Relaxed structures from a DFT study of the etch step (*Si)2(*SiH)SiF + HF(g) → (*Si)(*SiH)SiF2 + *SiH (HF breaking the Si-Si back bond) on Si(100)-(2×1), with one H on each dimer atom

They can include metastable forms and reference structures, such as a clean host or a free molecule. Learned potentials proposed many of the starting structures, and made any amorphous part.

A slab (F2H24Si56), relaxed in r2SCAN+rVV10 with the first 32 atoms held:
82
Lattice="10.8715 0 0 0 10.8715 0 0 0 25" pbc="T T F"
H 0.806 0.806 6.005
H 6.239 0.804 6
H 1.912 1.912 6.005
H 7.35 1.914 6
H 3.524 3.524 6.005
H 8.957 3.522 6
H 4.63 4.63 6.005
H 10.068 4.632 6
H 0.804 6.239 6
H 6.242 6.242 6.005
H 7.348 7.348 6.005
H 1.914 7.35 6
H 3.522 8.957 6
H 8.959 8.959 6.005
H 4.632 10.068 6
H 10.066 10.066 6.005
Si 0 0 6.928
Si 5.436 0 6.928
Si 2.718 2.718 6.928
Si 8.154 2.718 6.928
Si 0 5.436 6.928
Si 5.436 5.436 6.928
Si 2.718 8.154 6.928
Si 8.154 8.154 6.928
Si 4.077 1.359 8.287
Si 9.513 1.359 8.287
Si 1.359 4.077 8.287
Si 6.795 4.077 8.287
Si 4.077 6.795 8.287
Si 9.513 6.795 8.287
Si 1.359 9.513 8.287
Si 6.795 9.513 8.287
Si 8.132 0.022 9.644
Si 5.461 2.692 9.643
Si 10.849 2.741 9.644
Si 8.175 5.413 9.641
Si 2.695 5.459 9.643
Si 0.023 8.131 9.643
Si 5.41 8.178 9.644
Si 2.739 10.852 9.643
Si 1.357 1.36 10.923
Si 4.078 4.075 10.914
Si 6.794 6.795 10.916
Si 9.515 9.514 10.92
Si 6.796 1.356 11.085
Si 9.511 4.077 11.08
Si 1.361 6.797 11.083
Si 4.073 9.515 11.082
Si 2.726 2.717 12.237
Si 5.44 5.428 12.23
Si 8.154 8.153 12.231
Si 0.008 10.864 12.241
Si 8.16 2.713 12.483
Si 10.866 5.442 12.478
Si 2.713 8.162 12.486
Si 5.435 10.866 12.485
Si 9.592 1.278 13.725
Si 4 1.424 13.73
Si 1.417 3.997 13.719
Si 6.728 4.149 13.722
Si 4.164 6.736 13.71
Si 9.437 6.875 13.725
Si 6.87 9.432 13.725
Si 1.283 9.584 13.747
Si 0.51 2.202 14.95
Si 4.945 3.209 14.939
Si 3.246 4.914 14.874
Si 7.652 5.939 14.941
Si 5.951 7.641 14.95
Si 8.658 10.363 14.942
Si 2.215 0.501 14.962
Si 10.359 8.66 14.958
H 0.127 2.595 16.338
H 8.031 5.557 16.334
H 5.575 8.012 16.343
H 8.273 10.746 16.333
H 2.596 0.141 16.357
H 5.289 2.871 16.352
F 2.836 5.382 16.401
F 2.63 8.002 16.394
H 10.704 8.28 16.356
H 2.67 7.085 16.575

A slab (F2H24Si56), relaxed in r2SCAN+rVV10 with the first 32 atoms held:
82
Lattice="10.8715 0 0 0 10.8715 0 0 0 25" pbc="T T F"
H 0.806 0.806 6.005
H 6.239 0.804 6
H 1.912 1.912 6.005
H 7.35 1.914 6
H 3.524 3.524 6.005
H 8.957 3.522 6
H 4.63 4.63 6.005
H 10.068 4.632 6
H 0.804 6.239 6
H 6.242 6.242 6.005
H 7.348 7.348 6.005
H 1.914 7.35 6
H 3.522 8.957 6
H 8.959 8.959 6.005
H 4.632 10.068 6
H 10.066 10.066 6.005
Si 0 0 6.928
Si 5.436 0 6.928
Si 2.718 2.718 6.928
Si 8.154 2.718 6.928
Si 0 5.436 6.928
Si 5.436 5.436 6.928
Si 2.718 8.154 6.928
Si 8.154 8.154 6.928
Si 4.077 1.359 8.287
Si 9.513 1.359 8.287
Si 1.359 4.077 8.287
Si 6.795 4.077 8.287
Si 4.077 6.795 8.287
Si 9.513 6.795 8.287
Si 1.359 9.513 8.287
Si 6.795 9.513 8.287
Si 8.132 0.022 9.644
Si 5.462 2.693 9.643
Si 10.848 2.743 9.644
Si 8.173 5.414 9.643
Si 2.694 5.459 9.643
Si 0.023 8.131 9.643
Si 5.413 8.176 9.644
Si 2.741 10.85 9.641
Si 1.358 1.359 10.915
Si 4.079 4.076 10.914
Si 6.794 6.796 10.923
Si 9.511 9.51 10.92
Si 6.798 1.358 11.085
Si 9.511 4.081 11.082
Si 1.356 6.793 11.083
Si 4.076 9.515 11.081
Si 0 0 12.231
Si 2.726 2.713 12.229
Si 5.437 5.428 12.237
Si 8.161 8.147 12.242
Si 8.159 2.719 12.485
Si 10.863 5.442 12.487
Si 2.712 8.16 12.478
Si 5.44 10.866 12.483
Si 9.593 1.284 13.724
Si 4.005 1.426 13.723
Si 1.418 3.99 13.708
Si 6.729 4.154 13.73
Si 4.157 6.737 13.719
Si 9.44 6.872 13.747
Si 6.875 9.434 13.725
Si 1.278 9.589 13.725
Si 2.214 0.502 14.942
Si 0.513 2.203 14.949
Si 4.945 3.209 14.939
Si 3.239 4.908 14.874
Si 5.951 7.644 14.95
Si 8.661 10.369 14.943
Si 7.652 5.94 14.961
Si 10.364 8.668 14.957
H 2.595 0.123 16.334
H 0.142 2.581 16.342
H 5.559 8.026 16.338
H 8.279 10.753 16.334
H 5.283 2.865 16.352
F 2.768 5.317 16.401
F 0.15 5.526 16.366
H 8.013 5.559 16.356
H 10.744 8.324 16.355
H 1.066 5.484 16.552
